Relaxed structures: I4/m CsAgO(110) on I-42d CuGaS2(101)

2 cells of CsAgO(110) on 3 of CuGaS2(101), with [001] along [11-1]; the film is strained by +4.7% and +1.3% in the plane and −1.5% along its normal. The learned potential PET-MAD placed the film on the substrate, for up to three pairs of terminations. DFT then relaxed up to 6 Å on each side of the interface, with the rest of the substrate held and the rest of the film rigid, and the same atoms of each slab alone.

The interface (24 Ag, 24 Cs, 30 Cu, 30 Ga, 24 O and 60 S atoms), relaxed in r2SCAN+rVV10:
192
Lattice="-2.6528 5.8653 0 -13.2638 -5.8653 0 0 0 57.6" pbc="T T F"
S -14.59 -0.834 6.984
S -9.284 -0.834 6.984
S -3.979 -0.834 6.984
S -11.998 -3.13 7.971
S -9.345 2.735 7.971
S -4.04 2.735 7.971
Ga -13.644 0.771 8.109
Ga -8.339 0.771 8.109
Ga -3.034 0.771 8.109
Ga -10.619 -1.472 8.663
Ga -5.313 -1.472 8.663
Ga -2.661 4.394 8.663
S -11.863 0.371 9.392
S -6.557 0.371 9.392
S -1.252 0.371 9.392
Cu -13.165 -3.69 9.852
Cu -10.512 2.175 9.852
Cu -5.207 2.175 9.852
S -14.603 -1.992 10.494
S -9.297 -1.992 10.494
S -6.644 3.873 10.494
Cu -13.297 -0.219 11.075
Cu -7.991 -0.219 11.075
Cu -2.686 -0.22 11.075
S -11.937 -4.296 11.686
S -9.284 1.569 11.686
S -3.979 1.569 11.686
Ga -10.611 -2.533 12.276
Ga -7.958 3.332 12.276
Ga -2.653 3.332 12.276
S -11.94 -0.767 12.867
S -6.634 -0.767 12.867
S -3.982 5.098 12.867
Ga -13.264 -4.866 13.459
Ga -10.611 0.999 13.459
Ga -5.306 0.999 13.459
S -9.285 -3.099 14.052
S -6.632 2.767 14.052
S -1.326 2.767 14.052
Cu -13.264 -1.333 14.642
Cu -7.958 -1.333 14.642
Cu -5.306 4.532 14.642
S -14.588 0.433 15.233
S -9.282 0.433 15.233
S -3.977 0.433 15.233
Cu -10.611 -3.666 15.825
Cu -7.958 2.199 15.825
Cu -2.653 2.199 15.825
S -11.937 -1.901 16.414
S -6.632 -1.901 16.414
S -3.979 3.964 16.414
Ga -10.611 -0.134 17.008
Ga -5.306 -0.134 17.008
Ga -2.653 5.732 17.008
S -11.94 1.633 17.599
S -6.634 1.633 17.599
S -1.329 1.633 17.599
Ga -13.264 -2.466 18.191
Ga -7.958 -2.466 18.191
Ga -5.306 3.399 18.191
S -14.59 -0.699 18.784
S -9.285 -0.699 18.784
S -3.979 -0.699 18.784
Cu -13.264 1.066 19.374
Cu -7.958 1.066 19.374
Cu -2.653 1.066 19.374
S -11.935 -3.033 19.965
S -9.282 2.832 19.965
S -3.977 2.832 19.965
Cu -10.611 -1.267 20.557
Cu -5.306 -1.267 20.557
Cu -2.653 4.599 20.557
S -11.937 0.499 21.146
S -6.632 0.499 21.146
S -1.326 0.499 21.146
Ga -13.264 -3.599 21.739
Ga -10.611 2.266 21.739
Ga -5.306 2.266 21.739
S -14.593 -1.833 22.331
S -9.287 -1.833 22.331
S -6.634 4.032 22.331
Ga -13.264 -0.067 22.922
Ga -7.958 -0.067 22.922
Ga -2.653 -0.067 22.922
S -11.937 -4.165 23.516
S -9.285 1.701 23.516
S -3.979 1.701 23.516
Cu -10.611 -2.4 24.105
Cu -7.958 3.466 24.105
Cu -2.653 3.466 24.105
S -11.925 -0.634 24.697
S -6.617 -0.64 24.693
S -3.97 5.239 24.701
Cu -13.282 -4.709 25.308
Cu -10.569 1.104 25.326
Cu -5.322 1.141 25.27
S -9.253 -2.97 25.827
S -6.624 2.914 25.86
S -1.356 2.928 25.884
Ga -7.891 -1.273 26.492
Ga -13.267 -1.202 26.461
Ga -5.313 4.669 26.47
S -11.882 -5.253 27.031
S -9.154 0.556 27.037
S -3.971 0.589 27.012
Ga -10.512 -3.496 27.652
Ga -7.799 2.303 27.728
Ga -2.666 2.361 27.688
S -11.882 -1.717 28.239
S -6.59 -1.853 28.316
Cu -10.882 0.285 28.338
Cu -0.362 0.265 28.295
S -4.055 4.122 28.329
Cu -5.589 0.134 28.424
S -9.366 -4.065 29.448
Cu -13.272 -2.736 29.541
S -6.659 1.721 29.541
S -1.587 1.679 29.507
Cu -7.507 -2.953 30.05
Cu -5.489 3.655 29.995
Cs -8.943 -0.328 31.339
Ag -7.773 3.497 31.848
O -5.783 4.229 31.81
Cs -3.033 5.358 31.845
O -7.077 -3.112 31.905
Cs -4.087 1.241 31.89
Ag -13.097 -2.395 32.188
O -11.221 -1.634 32.23
O -1.738 2.763 32.346
Cs -12.54 1.379 32.497
Ag -5.792 4.104 33.907
Ag -9.582 2.707 33.98
Ag -11.156 -1.623 34.25
Ag -1.612 2.61 34.335
O -9.55 2.586 36.036
Ag -7.648 3.362 36.017
O -5.749 4.134 35.967
Ag -12.933 -2.517 36.313
O -11.076 -1.636 36.288
Cs -8.351 -0.444 36.264
Cs -12.262 1.33 36.273
Cs -4.304 1.33 36.273
Cs -3.046 5.421 36.264
O -1.525 2.469 36.36
Cs -10.935 -1.595 39.089
Cs -9.672 2.497 39.082
Cs -1.714 2.497 39.082
Cs -5.63 4.27 39.089
O -8.201 -0.381 39.153
Ag -14.283 0.457 39.159
Ag -6.324 0.457 39.159
O -12.4 1.286 39.166
O -4.441 1.286 39.166
O -2.896 5.484 39.153
Ag -8.209 -0.383 41.196
Ag -12.402 1.27 41.21
Ag -4.444 1.27 41.21
Ag -2.903 5.483 41.196
O -8.211 -0.391 43.239
Ag -14.291 0.444 43.25
Ag -6.332 0.444 43.25
O -2.906 5.475 43.239
Cs -10.936 -1.603 43.325
O -12.409 1.275 43.253
O -4.45 1.275 43.253
Cs -9.678 2.488 43.316
Cs -1.72 2.489 43.316
Cs -5.63 4.263 43.325
Cs -8.346 -0.436 46.134
Cs -12.262 1.337 46.14
Cs -4.303 1.337 46.14
Cs -3.041 5.429 46.134
Ag -12.956 -2.475 46.21
O -11.073 -1.647 46.218
O -9.528 2.551 46.205
O -1.57 2.551 46.205
Ag -7.651 3.39 46.21
O -5.768 4.218 46.218
Ag -11.078 -1.646 48.262
Ag -9.539 2.569 48.252
Ag -1.581 2.569 48.252
Ag -5.772 4.219 48.262
Ag -12.974 -2.461 50.336
O -11.079 -1.642 50.303
O -9.559 2.585 50.295
O -1.601 2.585 50.295
Ag -7.668 3.405 50.336
O -5.773 4.223 50.303
Cs -8.494 -0.485 50.585
Cs -12.127 1.414 50.587
Cs -4.169 1.414 50.587
Cs -3.188 5.38 50.585

The strained slab of I4/m CsAgO(110) alone (24 Ag, 24 Cs and 24 O atoms), relaxed in r2SCAN+rVV10:
72
Lattice="-2.6528 5.8653 0 -13.2638 -5.8653 0 0 0 32" pbc="T T F"
Cs -8.515 -0.495 6.669
Cs -12.137 1.405 6.682
Cs -4.178 1.4 6.687
Cs -3.206 5.361 6.666
Ag -12.98 -2.469 6.878
O -11.096 -1.643 6.904
O -9.556 2.56 6.903
O -1.602 2.571 6.902
Ag -7.669 3.382 6.879
O -5.782 4.202 6.904
Ag -11.104 -1.67 8.947
Ag -9.531 2.561 8.946
Ag -1.573 2.565 8.945
Ag -5.796 4.188 8.947
Ag -12.961 -2.5 10.995
O -11.079 -1.678 10.994
O -9.539 2.546 10.992
O -1.58 2.545 10.991
Ag -7.657 3.368 10.995
O -5.776 4.192 10.994
Cs -8.352 -0.451 11.063
Cs -12.263 1.323 11.072
Cs -4.305 1.323 11.072
Cs -3.047 5.414 11.063
Cs -10.936 -1.602 13.887
Cs -9.673 2.49 13.881
Cs -1.715 2.49 13.881
Cs -5.63 4.263 13.887
O -8.202 -0.388 13.952
Ag -14.284 0.45 13.957
Ag -6.325 0.45 13.957
O -12.4 1.279 13.965
O -4.442 1.279 13.965
O -2.897 5.477 13.952
Ag -8.209 -0.39 15.995
Ag -12.403 1.263 16.009
Ag -4.444 1.263 16.009
Ag -2.904 5.476 15.995
O -8.212 -0.398 18.038
Ag -14.292 0.437 18.048
Ag -6.333 0.437 18.048
O -2.907 5.468 18.038
Cs -10.937 -1.61 18.124
O -12.409 1.268 18.052
O -4.451 1.268 18.052
Cs -9.679 2.482 18.114
Cs -1.72 2.482 18.114
Cs -5.631 4.256 18.124
Cs -8.347 -0.443 20.933
Cs -12.262 1.33 20.939
Cs -4.304 1.331 20.939
Cs -3.041 5.423 20.933
Ag -12.957 -2.482 21.009
O -11.074 -1.654 21.017
O -9.529 2.544 21.004
O -1.57 2.544 21.004
Ag -7.652 3.383 21.009
O -5.769 4.211 21.017
Ag -11.079 -1.653 23.061
Ag -9.54 2.562 23.05
Ag -1.581 2.562 23.05
Ag -5.773 4.212 23.061
Ag -12.975 -2.468 25.135
O -11.08 -1.649 25.101
O -9.56 2.578 25.093
O -1.602 2.578 25.093
Ag -7.669 3.398 25.135
O -5.774 4.216 25.101
Cs -8.495 -0.492 25.384
Cs -12.128 1.407 25.386
Cs -4.17 1.407 25.386
Cs -3.189 5.373 25.384

The interface (24 Ag, 24 Cs, 30 Cu, 30 Ga, 24 O and 60 S atoms), relaxed in r2SCAN+rVV10:
192
Lattice="-2.6528 5.8653 0 -13.2638 -5.8653 0 0 0 57.6" pbc="T T F"
S -12.258 1.563 6.852
S -6.952 1.563 6.852
S -1.647 1.563 6.852
Cu -13.337 -5.598 7.406
Cu -10.684 0.267 7.406
Cu -5.378 0.267 7.406
Cu -13.569 -3.011 8.058
Cu -8.263 -3.011 8.058
Cu -5.611 2.854 8.058
S -14.495 -0.915 8.358
S -9.19 -0.915 8.358
S -3.884 -0.915 8.358
Ga -13.179 0.956 8.809
Ga -7.873 0.956 8.809
Ga -2.568 0.956 8.809
S -11.903 -3.18 9.515
S -9.251 2.685 9.515
S -3.945 2.685 9.515
Ga -10.619 -1.379 10.104
Ga -5.313 -1.379 10.104
Ga -2.66 4.486 10.104
S -11.946 0.38 10.689
S -6.64 0.38 10.689
S -1.335 0.38 10.689
Cu -13.263 -3.727 11.266
Cu -10.61 2.138 11.266
Cu -5.305 2.138 11.266
S -14.588 -1.967 11.865
S -9.282 -1.967 11.865
S -6.629 3.899 11.865
Cu -13.264 -0.2 12.457
Cu -7.958 -0.2 12.457
Cu -2.653 -0.2 12.457
S -11.937 -4.301 13.046
S -9.285 1.565 13.046
S -3.979 1.565 13.046
Ga -10.611 -2.533 13.64
Ga -7.958 3.332 13.64
Ga -2.653 3.332 13.64
S -11.94 -0.767 14.231
S -6.634 -0.767 14.231
S -3.982 5.098 14.231
Ga -13.264 -4.866 14.823
Ga -10.611 0.999 14.823
Ga -5.306 0.999 14.823
S -9.285 -3.099 15.416
S -6.632 2.767 15.416
S -1.326 2.767 15.416
Cu -13.264 -1.333 16.006
Cu -7.958 -1.333 16.006
Cu -5.306 4.532 16.006
S -14.588 0.433 16.597
S -9.282 0.433 16.597
S -3.977 0.433 16.597
Cu -10.611 -3.666 17.189
Cu -7.958 2.199 17.189
Cu -2.653 2.199 17.189
S -11.937 -1.901 17.778
S -6.632 -1.901 17.778
S -3.979 3.964 17.778
Ga -10.611 -0.134 18.372
Ga -5.306 -0.134 18.372
Ga -2.653 5.732 18.372
S -11.94 1.633 18.963
S -6.634 1.633 18.963
S -1.329 1.633 18.963
Ga -13.264 -2.466 19.554
Ga -7.958 -2.466 19.554
Ga -5.306 3.399 19.554
S -14.59 -0.699 20.148
S -9.285 -0.699 20.148
S -3.979 -0.699 20.148
Cu -13.264 1.066 20.737
Cu -7.958 1.066 20.737
Cu -2.653 1.066 20.737
S -11.935 -3.033 21.329
S -9.282 2.832 21.329
S -3.977 2.832 21.329
Cu -10.611 -1.267 21.92
Cu -5.306 -1.267 21.92
Cu -2.653 4.599 21.92
S -11.937 0.499 22.51
S -6.632 0.499 22.51
S -1.326 0.499 22.51
Ga -13.264 -3.599 23.103
Ga -10.611 2.266 23.103
Ga -5.306 2.266 23.103
S -14.593 -1.833 23.695
S -9.287 -1.833 23.695
S -6.634 4.032 23.695
Ga -13.255 -0.063 24.293
Ga -7.967 -0.063 24.276
Ga -2.633 -0.077 24.277
S -11.915 -4.155 24.878
S -9.315 1.685 24.894
S -3.956 1.686 24.874
Cu -10.573 -2.403 25.549
Cu -7.98 3.453 25.452
Cu -2.631 3.451 25.522
S -6.654 -0.653 26.037
S -3.94 5.269 26.044
S -11.937 -0.619 26.058
Cu -13.147 -4.763 26.707
Cu -5.227 1.029 26.679
Cu -10.651 1.166 26.715
S -6.5 2.881 27.084
S -14.444 -2.93 27.208
S -9.374 -3.02 27.409
Ga -8.008 -1.238 27.81
Ga -2.631 -1.134 27.817
Ga -13.245 -1.019 27.904
Ga -3.029 2.498 28.334
Ga -8.21 2.445 28.409
S -9.286 0.528 28.46
S -3.999 0.515 28.548
S -12.013 -5.264 28.608
Ga -10.807 -3.43 29.302
S -6.531 -1.76 29.412
S -4.056 4.001 29.533
S -11.915 -1.509 29.618
Ag -10.556 -3.47 31.918
Cs -9.828 0.568 31.877
Cs -1.879 0.614 31.899
Cs -14.35 -1.317 31.963
O -12.417 -4.237 32.111
O -8.751 -2.625 32.179
O -7.359 1.858 32.321
Ag -5.403 2.478 32.295
O -3.429 3.057 32.385
Cs -6.106 -1.244 32.53
Ag -12.457 -4.146 34.153
Ag -8.92 -2.624 34.212
Ag -7.318 1.75 34.349
Ag -3.52 3.225 34.392
O -12.617 -4.154 36.203
Ag -10.739 -3.346 36.282
O -8.859 -2.535 36.261
Cs -14.083 -1.32 36.4
Cs -6.125 -1.32 36.4
Cs -10.036 0.454 36.409
Cs -2.077 0.455 36.409
O -7.31 1.647 36.392
Ag -5.439 2.504 36.404
O -3.573 3.365 36.431
Cs -12.751 -4.244 39.218
Cs -8.709 -2.471 39.224
Cs -7.446 1.621 39.218
Cs -3.403 3.395 39.224
O -13.933 -1.257 39.289
O -5.975 -1.257 39.289
Ag -12.056 -0.418 39.294
Ag -4.098 -0.418 39.294
O -10.173 0.41 39.302
O -2.215 0.41 39.302
Ag -13.94 -1.258 41.332
Ag -5.982 -1.258 41.332
Ag -10.175 0.395 41.346
Ag -2.217 0.395 41.346
O -13.943 -1.266 43.375
O -5.985 -1.266 43.375
Ag -12.064 -0.432 43.385
Ag -4.106 -0.432 43.385
O -10.182 0.399 43.389
O -2.224 0.399 43.389
Cs -12.757 -4.252 43.451
Cs -8.709 -2.478 43.461
Cs -7.451 1.613 43.451
Cs -3.404 3.387 43.461
O -12.607 -4.19 46.341
Ag -10.73 -3.351 46.346
Cs -14.078 -1.311 46.27
Cs -6.12 -1.311 46.27
Cs -10.035 0.462 46.276
Cs -2.077 0.462 46.276
O -7.301 1.676 46.341
Ag -5.424 2.514 46.346
O -8.847 -2.522 46.354
O -3.541 3.343 46.354
Ag -12.618 -4.172 48.388
Ag -8.851 -2.522 48.398
Ag -7.312 1.693 48.388
Ag -3.546 3.344 48.398
O -12.638 -4.156 50.43
O -8.852 -2.518 50.438
O -7.332 1.71 50.43
O -3.547 3.348 50.438
Ag -10.747 -3.336 50.472
Ag -5.442 2.529 50.472
Cs -14.226 -1.361 50.721
Cs -6.267 -1.361 50.721
Cs -9.901 0.538 50.723
Cs -1.942 0.538 50.723
